Relaxed point defects in GaAl3N4 (Pm)

Each is one defect in a periodic cell, named by the atoms that it adds and removes. Nearby atoms may have rearranged, and its site needn't be the most stable one. Unless it was free, the lattice is the bulk crystal's, which may come from another functional.

Cu in place of one Ga atom (Al24CuGa7N32, charge -2), loosely relaxed in r2SCAN:
64
Lattice="-5.0348 6.2501 -5.4107 -5.0348 -6.2501 -5.4107 -5.0419 6.2501 5.4104" pbc="T T T"
N -8.17 -1.567 -8.119
Al -10.085 1.539 -8.146
N -8.17 1.566 -8.119
N -10.705 1.575 -6.354
N -10.698 4.673 -6.38
Al -7.552 -1.569 -6.329
Al -7.552 1.569 -6.329
Al -12.603 4.706 -6.321
Al -7.533 4.699 -6.326
N -8.11 0 -5.418
Ga -10.07 3.13 -5.418
N -8.114 3.124 -5.413
Cu -15.023 6.254 -5.365
N -5.664 -3.124 -3.569
Al -7.568 0 -3.6
N -5.664 -0.001 -3.571
N -10.7 3.132 -3.585
Al -7.564 3.125 -3.605
N -5.665 3.123 -3.569
Al -12.61 6.25 -3.626
Al -7.544 6.25 -3.611
N -10.689 6.249 -3.548
N -5.717 6.249 -3.443
N -8.176 -1.563 -2.723
Al -5.04 -1.568 -2.722
N -3.146 -1.559 -2.73
Al -10.087 1.559 -2.693
N -8.176 1.563 -2.722
Al -5.04 1.568 -2.723
N -3.146 1.558 -2.73
Al -10.084 4.684 -2.707
N -8.19 4.676 -2.713
Al -5.049 4.71 -2.735
Al -10.084 7.815 -2.708
N -8.19 7.823 -2.713
N -10.753 1.637 -1.008
N -5.663 1.576 -0.97
N -10.752 10.862 -1.008
Al -7.568 1.543 -0.909
Al -2.5 1.551 -0.915
N -10.709 4.696 -0.941
Al -7.557 4.682 -0.926
N -5.67 4.674 -0.943
N -10.709 7.803 -0.941
Al -7.556 7.818 -0.926
N -7.939 -0.001 -0.007
Ga -5.078 0 -0.006
N -3.109 0 -0.005
Ga -10.085 3.077 -0.015
N -8.111 3.128 -0.008
Ga -5.035 3.119 -0.008
N -3.079 3.126 -0.001
Ga -10.076 6.25 -0.006
N -8.108 6.25 -0.013
Ga -5.045 6.25 -0.015
Ga -10.085 9.423 -0.015
N -8.111 9.372 -0.008
Al -7.564 3.122 1.803
N -5.664 3.116 1.825
Al -2.528 3.124 1.807
Al -7.561 6.249 1.803
N -5.663 6.25 1.828
Al -7.565 9.376 1.804
Al -5.052 4.691 2.718

Cu in place of one Ga atom (Al24CuGa7N32, atomic moments summing to 1.6 μB), loosely relaxed in r2SCAN:
64
Lattice="-5.0348 6.2501 -5.4107 -5.0348 -6.2501 -5.4107 -5.0419 6.2501 5.4104" pbc="T T T"
N -8.169 -1.57 -8.118
Al -10.067 1.567 -8.112
N -8.169 1.57 -8.118
N -10.708 1.573 -6.351
N -10.716 4.697 -6.362
Al -7.555 -1.568 -6.328
Al -7.555 1.568 -6.328
Al -12.611 4.683 -6.334
Al -7.556 4.699 -6.336
Ga -5.031 -3.144 -5.405
N -8.107 0 -5.422
Ga -10.072 3.134 -5.416
N -8.104 3.132 -5.42
Ga -5.031 3.143 -5.406
Ga -10.07 6.25 -5.41
Cu -5.063 6.248 -5.381
N -13.141 6.25 -5.403
N -5.659 -3.128 -3.567
Al -7.559 0 -3.612
N -5.661 0 -3.575
N -10.697 3.13 -3.577
Al -7.559 3.131 -3.606
N -5.659 3.127 -3.567
Al -12.618 6.25 -3.589
N -10.708 6.249 -3.571
Al -7.543 6.25 -3.603
N -5.641 6.25 -3.501
N -8.173 -1.562 -2.725
Al -5.043 -1.56 -2.718
N -3.142 -1.56 -2.72
Al -10.073 1.556 -2.741
N -8.174 1.562 -2.725
Al -5.043 1.56 -2.719
N -3.142 1.56 -2.72
Al -10.078 4.689 -2.718
N -8.176 4.687 -2.716
Al -5.032 4.683 -2.701
Al -10.078 7.811 -2.718
N -8.176 7.812 -2.716
N -10.711 1.566 -0.993
N -5.68 1.553 -0.952
N -10.707 4.679 -0.95
N -10.707 7.82 -0.951
N -10.711 10.933 -0.994
Al -7.576 1.566 -0.924
Al -2.521 1.55 -0.925
Al -7.561 4.687 -0.921
N -5.673 4.676 -0.939
Al -7.561 7.813 -0.921
N -3.072 -0.001 -0.001
N -8.115 3.124 -0.005
Ga -5.036 3.115 -0.005
N -3.069 3.117 -0.009
Ga -10.073 6.25 -0.004
N -8.113 6.25 -0.009
Ga -5.038 6.25 -0.015
N -8.115 9.376 -0.006
Al -7.563 3.125 1.807
N -5.661 3.12 1.834
Al -2.524 3.119 1.804
Al -7.565 6.25 1.8
N -5.664 6.25 1.824
Al -7.563 9.375 1.807
Al -5.038 4.693 2.67

Cu in place of one Ga atom (Al24CuGa7N32, charge +2, atomic moments summing to 1.6 μB), loosely relaxed in r2SCAN:
64
Lattice="-5.0348 6.2501 -5.4107 -5.0348 -6.2501 -5.4107 -5.0419 6.2501 5.4104" pbc="T T T"
N -8.168 -1.569 -8.127
Al -10.049 1.592 -8.124
N -8.168 1.569 -8.127
N -10.708 1.556 -6.373
N -10.719 4.692 -6.352
Al -7.567 -1.566 -6.33
Al -7.567 1.565 -6.33
Al -12.606 4.66 -6.35
Al -7.595 4.695 -6.328
Ga -5.006 -3.107 -5.376
Ga -10.066 0 -5.42
N -8.108 0 -5.421
Ga -5.021 0 -5.396
Ga -10.072 3.123 -5.413
N -8.11 3.127 -5.418
Ga -5.006 3.107 -5.376
Ga -10.077 6.249 -5.406
N -5.663 -3.119 -3.568
Al -7.552 0 -3.614
N -5.656 -0.001 -3.572
N -10.696 3.115 -3.565
Al -7.563 3.127 -3.608
N -5.662 3.118 -3.568
Al -12.612 6.25 -3.574
Al -7.591 6.25 -3.611
N -5.657 6.249 -3.573
N -10.711 6.25 -3.574
N -8.169 -1.562 -2.725
Al -5.037 -1.554 -2.707
N -3.136 -1.56 -2.713
Al -10.05 1.547 -2.749
N -8.17 1.561 -2.725
Al -5.037 1.554 -2.707
N -3.136 1.56 -2.713
Al -10.071 4.685 -2.725
N -8.175 4.688 -2.72
Al -5.014 4.657 -2.713
Al -10.071 7.815 -2.725
N -8.175 7.812 -2.72
N -10.712 4.677 -0.956
N -5.673 4.693 -0.962
N -10.712 7.821 -0.955
N -10.703 1.55 -0.947
Al -7.571 1.589 -0.939
N -5.683 1.556 -0.941
Al -2.56 1.553 -0.917
Al -7.564 4.695 -0.927
Al -7.564 7.804 -0.927
N -10.703 10.949 -0.947
N -8.128 0.001 -0.006
N -3.083 -0.001 -0.004
Cu -0.022 0 -0.002
N -8.111 3.131 -0.004
Ga -5.038 3.127 -0.003
N -3.075 3.122 -0.008
N -8.117 6.25 -0.007
N -8.111 9.369 -0.004
Al -7.561 3.132 1.811
N -5.661 3.135 1.846
Al -2.529 3.122 1.802
Al -7.567 6.25 1.802
N -5.665 6.25 1.831
Al -7.561 9.368 1.81
Al -5.015 4.703 2.662

Cu in place of one Ga atom (Al24CuGa7N32, charge +4), loosely relaxed in r2SCAN:
64
Lattice="-5.0348 6.2501 -5.4107 -5.0348 -6.2501 -5.4107 -5.0419 6.2501 5.4104" pbc="T T T"
N -8.183 -1.56 -8.13
Al -10.087 1.585 -8.107
N -8.191 1.577 -8.133
N -10.739 1.581 -6.357
Al -12.585 4.565 -6.408
Al -7.65 4.621 -6.394
N -10.734 4.707 -6.354
Al -7.574 -1.569 -6.319
Al -7.581 1.566 -6.315
Ga -10.078 0.017 -5.456
N -8.126 -0.003 -5.426
Ga -10.1 3.122 -5.43
N -8.164 3.12 -5.423
Ga -5.052 3.129 -5.421
Ga -10.118 6.197 -5.363
N -8.026 6.233 -5.4
Ga -4.9 -2.897 -5.26
Cu -5.809 6.123 -5.321
Al -7.555 3.19 -3.651
N -5.676 -3.121 -3.57
Al -7.543 -0.014 -3.639
N -5.672 0.002 -3.594
N -5.675 3.155 -3.59
N -10.713 6.25 -3.56
N -10.712 3.116 -3.549
Al -7.652 6.278 -3.5
Al -12.577 6.259 -3.439
N -5.762 6.275 -3.44
Al -9.934 1.558 -3.01
N -3.184 -1.554 -2.751
Al -5.06 1.575 -2.833
N -8.183 -1.546 -2.724
Al -5.06 -1.528 -2.719
N -8.111 1.59 -2.737
N -3.156 1.566 -2.749
Al -10.082 4.668 -2.701
N -8.21 4.687 -2.703
Al -5.046 4.686 -2.717
Al -10.1 7.847 -2.699
N -8.222 7.852 -2.697
N -5.49 1.582 -0.961
Al -7.382 1.749 -1.035
N -5.685 4.712 -0.96
N -10.741 7.817 -0.952
N -10.813 10.859 -1.027
Al -3.18 1.579 -0.928
N -10.724 4.652 -0.949
Al -7.557 4.753 -0.933
Al -7.589 7.823 -0.911
N -9.303 0.52 -0.286
N -8.123 0.122 -0.076
N -8.057 3.149 -0.018
N -3.094 3.14 0.004
Ga -10.08 6.278 -0.016
N -8.13 6.27 -0.003
N -8.137 9.398 0.009
Ga -5.067 3.234 0.052
Al -7.557 3.138 1.828
N -5.679 3.144 1.849
Al -2.546 3.118 1.799
Al -7.574 6.254 1.798
N -5.665 6.261 1.843
Al -7.576 9.379 1.812
Al -5.044 4.702 2.681

Cu in place of one Ga atom (Al24CuGa7N32, charge -1, atomic moments summing to 0.9 μB), relaxed in r2SCAN:
64
Lattice="-5.0348 6.2501 -5.4107 -5.0348 -6.2501 -5.4107 -5.0419 6.2501 5.4104" pbc="T T T"
N -8.172 -1.565 -8.119
Al -10.082 1.543 -8.126
N -8.172 1.564 -8.119
N -10.698 4.679 -6.373
Al -7.555 -1.568 -6.33
N -10.708 1.572 -6.348
Al -7.556 1.568 -6.33
Al -12.595 4.707 -6.323
Al -7.561 4.701 -6.33
N -8.107 0 -5.419
Ga -10.07 3.13 -5.415
N -8.109 3.127 -5.415
Ga -5.04 3.161 -5.417
N -5.66 -3.13 -3.569
Al -7.563 0 -3.604
N -5.662 -0.001 -3.573
N -10.699 3.13 -3.575
Al -7.561 3.128 -3.604
N -5.66 3.129 -3.569
N -10.69 6.25 -3.551
Al -7.539 6.249 -3.607
Al -12.603 6.25 -3.615
N -5.685 6.248 -3.487
N -8.174 -1.563 -2.72
Al -5.04 -1.568 -2.722
N -3.144 -1.561 -2.728
Al -10.078 1.556 -2.716
N -8.173 1.562 -2.721
Al -5.039 1.567 -2.722
N -3.143 1.561 -2.727
Al -10.077 4.686 -2.712
N -8.181 4.681 -2.713
Al -5.047 4.705 -2.715
Al -10.076 7.814 -2.712
N -8.181 7.818 -2.713
N -10.741 1.58 -0.995
N -5.662 1.571 -0.963
N -10.745 10.919 -0.994
Al -7.559 1.545 -0.913
Al -2.524 1.548 -0.919
N -10.709 4.681 -0.945
Al -7.561 4.682 -0.921
N -5.673 4.677 -0.937
N -10.709 7.818 -0.945
Al -7.561 7.819 -0.921
Cu -10.051 -0.001 -0.02
N -8.001 0.002 0.001
Ga -5.065 0 0
N -3.101 -0.001 -0.001
Ga -10.081 3.088 -0.006
N -8.115 3.12 -0.007
Ga -5.035 3.119 -0.004
N -3.073 3.123 -0.004
Ga -10.075 6.25 -0.005
Ga -5.041 6.25 -0.013
N -8.112 6.25 -0.011
N -8.115 9.381 -0.007
Al -7.566 3.12 1.805
N -5.664 3.119 1.836
Al -2.526 3.122 1.807
Al -7.563 6.25 1.802
N -5.663 6.25 1.827
Al -7.566 9.38 1.805
Al -5.044 4.694 2.695

Cu in place of one Ga atom (Al24CuGa7N32, charge +1, atomic moments summing to 2.4 μB), loosely relaxed in r2SCAN:
64
Lattice="-5.0348 6.2501 -5.4107 -5.0348 -6.2501 -5.4107 -5.0419 6.2501 5.4104" pbc="T T T"
N -8.169 -1.568 -8.127
Al -10.058 1.587 -8.127
N -8.169 1.567 -8.127
N -10.708 1.556 -6.369
N -10.714 4.691 -6.354
Al -7.562 -1.563 -6.329
Al -7.562 1.562 -6.329
Al -12.603 4.665 -6.342
Al -7.58 4.693 -6.324
Ga -5.018 -3.105 -5.393
Ga -10.069 0 -5.42
N -8.108 0 -5.417
Ga -10.073 3.122 -5.418
N -8.108 3.125 -5.417
Ga -5.018 3.104 -5.393
N -5.66 -3.118 -3.569
Al -7.551 0 -3.61
N -5.653 -0.001 -3.572
N -10.696 3.116 -3.566
Al -7.561 3.125 -3.607
N -5.659 3.118 -3.569
Al -12.611 6.25 -3.584
N -10.709 6.25 -3.578
Al -7.586 6.25 -3.608
N -5.661 6.25 -3.561
N -8.17 -1.561 -2.72
Al -5.038 -1.556 -2.71
N -3.133 -1.561 -2.712
Al -10.058 1.55 -2.74
N -8.171 1.561 -2.72
Al -5.038 1.555 -2.71
N -3.134 1.561 -2.712
Al -10.077 4.687 -2.722
N -8.175 4.686 -2.718
Al -5.023 4.663 -2.716
Al -10.077 7.812 -2.722
N -8.176 7.814 -2.718
N -10.713 4.683 -0.957
N -5.674 4.693 -0.958
N -10.713 7.816 -0.957
N -10.705 10.928 -0.95
N -10.706 1.572 -0.95
Al -7.569 1.584 -0.931
N -5.68 1.558 -0.944
Al -2.546 1.557 -0.913
Al -7.563 4.694 -0.922
Al -7.563 7.806 -0.922
N -8.119 -0.001 -0.01
Ga -5.041 -0.001 -0.003
N -3.078 0 -0.004
Cu -0.021 -0.001 -0.004
N -8.111 3.13 -0.004
Ga -5.039 3.127 -0.007
N -3.074 3.125 -0.006
Ga -10.072 6.25 -0.001
N -8.116 6.25 -0.005
N -8.111 9.369 -0.004
Al -7.56 3.13 1.808
N -5.661 3.133 1.845
Al -2.526 3.124 1.804
Al -7.565 6.25 1.804
N -5.664 6.25 1.836
Al -7.561 9.37 1.808
Al -5.023 4.699 2.67

Cu in place of one Ga atom (Al24CuGa7N32, charge +3, atomic moments summing to 0.7 μB), loosely relaxed in r2SCAN:
64
Lattice="-5.0348 6.2501 -5.4107 -5.0348 -6.2501 -5.4107 -5.0419 6.2501 5.4104" pbc="T T T"
N -8.18 -1.549 -8.135
Al -10.09 1.586 -8.097
N -8.194 1.586 -8.128
Al -12.618 4.642 -6.384
Al -7.642 4.618 -6.402
Al -7.57 -1.568 -6.331
N -10.736 1.588 -6.343
Al -7.577 1.566 -6.322
N -10.742 4.7 -6.35
Ga -10.075 0.022 -5.451
N -8.119 -0.003 -5.429
Ga -10.103 3.123 -5.413
N -8.161 3.121 -5.421
Ga -10.121 6.188 -5.358
N -8.05 6.216 -5.392
Cu -5.806 6.07 -5.298
N -5.677 -3.122 -3.57
Al -7.54 -0.015 -3.642
N -5.668 0.001 -3.592
Al -7.553 3.19 -3.646
N -5.671 3.166 -3.593
N -10.729 6.244 -3.556
N -10.707 3.099 -3.523
Al -12.619 6.277 -3.523
Al -7.639 6.286 -3.496
N -5.761 6.298 -3.431
Al -9.923 1.538 -2.945
N -3.187 -1.551 -2.757
Al -5.068 1.582 -2.83
N -8.182 -1.547 -2.734
Al -5.067 -1.534 -2.714
N -8.089 1.591 -2.745
N -3.159 1.567 -2.746
Al -10.089 4.67 -2.696
N -8.211 4.693 -2.702
Al -5.045 4.709 -2.723
Al -10.108 7.836 -2.702
N -8.228 7.855 -2.694
N -10.815 10.856 -1.056
N -5.491 1.575 -0.964
Al -7.399 1.702 -1.009
N -5.675 4.713 -0.959
Al -3.18 1.564 -0.921
N -10.715 4.635 -0.936
Al -7.549 4.749 -0.935
N -10.735 7.811 -0.948
Al -7.586 7.84 -0.909
N -9.329 0.59 -0.346
N -8.109 0.116 -0.071
N -3.089 3.136 -0.002
N -8.039 3.154 -0.019
Ga -5.069 3.225 0.042
Ga -10.073 6.268 -0.013
N -8.121 6.273 -0.006
Ga -10.091 9.395 -0.022
N -8.132 9.413 0.005
Ga -9.932 3.297 0.143
Al -7.555 3.138 1.827
N -5.677 3.132 1.836
Al -2.548 3.121 1.801
Al -7.57 6.258 1.798
N -5.661 6.26 1.845
Al -7.577 9.385 1.813
Al -5.043 4.691 2.674
